Na4Zn2CS2 (P4/mmm)

This crystal was derived from Na4Mg2CS2 (P4/mmm; itself a randomly generated crystal) by replacing Mg by Zn.

Structure relaxed by PBE in a DFT program. Relaxed separately: the machine-learned potential PET-OMat-S.

Computing times, on virtual CPUs of a shared Intel Xeon (Granite Rapids) server
Method | k-points | One run
PBE | 7×7×4 | 19 s on 1 CPU
PET-OMat-S | n/a | under 1 s on 1 CPU
One run is the wall time to compute the 9-atom cell from scratch, at fixed geometry with those k-points, plus any analysis of its bands, orbitals and charges, which differs between methods.

A machine-learned potential finds that this structure, once disturbed, distorts and gains at least 204 meV per atom. The density of states is a broadened average over interpolated bands, and can be 20% or more from the value at the Fermi level itself. The formation energy's elemental references include diamond-cubic C and the S8 molecule.

Formation energy (eV/atom): PBE gives −0.028, PET-OMat-S gives −0.040
Volume per atom (Å³): PBE gives 18.98, PET-OMat-S gives 19.33
Density of states at E_F (states/eV per atom): PBE gives 0.30
Highest phonon at Γ (cm⁻¹): PBE gives 339, PET-OMat-S gives 334

It has no band gap in PBE.

At 0 K, PBE finds it unstable against strain.

data_Na4Zn2CS2
_symmetry_space_group_name_H-M 'P4/mmm'
_symmetry_Int_Tables_number 123
_cell_length_a 4.482
_cell_length_b 4.482
_cell_length_c 8.503
_cell_angle_alpha 90
_cell_angle_beta 90
_cell_angle_gamma 90
loop_
_atom_site_label
_atom_site_fract_x
_atom_site_fract_y
_atom_site_fract_z
C1 0.5 0.5 0
Na1 0.5 0.5 0.3075
Na2 0 0 0.3081
Zn1 0 0.5 0
S1 0 0.5 0.5